Relaxed crystal structures

BiTaO4 (Pbcn), relaxed in r2SCAN:
{"group": "Pbcn", "cell": {"a": 5.216, "b": 12.662, "c": 5.168}, "sites": [["Ta", "4c", 0, 0.0756, 0.25], ["Bi", "4c", 0, 0.339, 0.25], ["O", "8d", 0.2133, 0.1825, 0.1041], ["O", "8d", 0.2122, 0.0423, 0.5555]]}

LaTaO4 (Pbcn), relaxed in r2SCAN:
{"group": "Pbcn", "cell": {"a": 5.408, "b": 12.712, "c": 5.188}, "sites": [["Ta", "4c", 0, 0.0777, 0.25], ["La", "4c", 0, 0.3479, 0.25], ["O", "8d", 0.2039, 0.1825, 0.1044], ["O", "8d", 0.2124, 0.0379, 0.5416]]}

TiO2 (Pbcn), relaxed in r2SCAN:
{"group": "Pbcn", "cell": {"a": 4.437, "b": 11.518, "c": 4.828}, "sites": [["Ti", "4c", 0, 0.0775, 0.25], ["Ti", "4c", 0, 0.3322, 0.25], ["O", "8d", 0.23, 0.1904, 0.0771], ["O", "8d", 0.2429, 0.0597, 0.5844]]}

TiVO4 (Pca21), relaxed in r2SCAN:
{"group": "Pca2_1", "cell": {"a": 11.254, "b": 4.475, "c": 4.832}, "sites": [["Ti", "4a", 0.0822, 0.2108, 0], ["V", "4a", 0.1781, 0.7145, 0.4984], ["O", "4a", 0.06, 0.9743, 0.3157], ["O", "4a", 0.0633, 0.5187, 0.6471], ["O", "4a", 0.1903, 0.4971, 0.1518], ["O", "4a", 0.1922, 0.9781, 0.8218]]}

MgWO4 (Pbcn), relaxed in r2SCAN:
{"group": "Pbcn", "cell": {"a": 4.691, "b": 11.894, "c": 4.849}, "sites": [["W", "4c", 0, 0.0862, 0.25], ["Mg", "4c", 0, 0.3394, 0.25], ["O", "8d", 0.2312, 0.1856, 0.0879], ["O", "8d", 0.2242, 0.0504, 0.5645]]}

CaWO4 (Pbcn), relaxed in r2SCAN:
{"group": "Pbcn", "cell": {"a": 5.225, "b": 11.774, "c": 5.238}, "sites": [["W", "4c", 0, 0.0992, 0.25], ["Ca", "4c", 0, 0.3751, 0.25], ["O", "8d", 0.1713, 0.1969, 0.0593], ["O", "8d", 0.2363, 0.0298, 0.4562]]}

TaSbO4 (Pbcn), relaxed in r2SCAN:
{"group": "Pbcn", "cell": {"a": 5.252, "b": 12.49, "c": 5.155}, "sites": [["Ta", "4c", 0, 0.0668, 0.25], ["Sb", "4c", 0, 0.3204, 0.25], ["O", "8d", 0.1947, 0.1903, 0.0941], ["O", "8d", 0.2151, 0.0364, 0.5502]]}

YbWO4 (Pbcn), relaxed in r2SCAN:
{"group": "Pbcn", "cell": {"a": 5.164, "b": 12.286, "c": 5.011}, "sites": [["W", "4c", 0, 0.0829, 0.25], ["Yb", "4c", 0, 0.3424, 0.25], ["O", "8d", 0.2159, 0.1828, 0.0994], ["O", "8d", 0.2095, 0.0447, 0.5486]]}

CaMoO4 (Pbcn), relaxed in r2SCAN:
{"group": "Pbcn", "cell": {"a": 5.172, "b": 11.785, "c": 5.297}, "sites": [["Mo", "4c", 0, 0.1045, 0.25], ["Ca", "4c", 0, 0.3788, 0.25], ["O", "8d", 0.1651, 0.199, 0.0515], ["O", "8d", 0.241, 0.0312, 0.436]]}

CaWO4 (Pbcn), relaxed in r2SCAN:
{"group": "Pbcn", "cell": {"a": 5.268, "b": 12.422, "c": 4.975}, "sites": [["W", "4c", 0, 0.0838, 0.25], ["Ca", "4c", 0, 0.3465, 0.25], ["O", "8d", 0.2094, 0.1803, 0.1027], ["O", "8d", 0.2046, 0.0435, 0.5462]]}

LaVO4 (Pbcn), relaxed in r2SCAN:
{"group": "Pbcn", "cell": {"a": 5.075, "b": 12.208, "c": 5.388}, "sites": [["V", "4c", 0, 0.1054, 0.25], ["La", "4c", 0, 0.3744, 0.25], ["O", "8d", 0.1443, 0.1936, 0.0473], ["O", "8d", 0.2479, 0.0361, 0.4071]]}
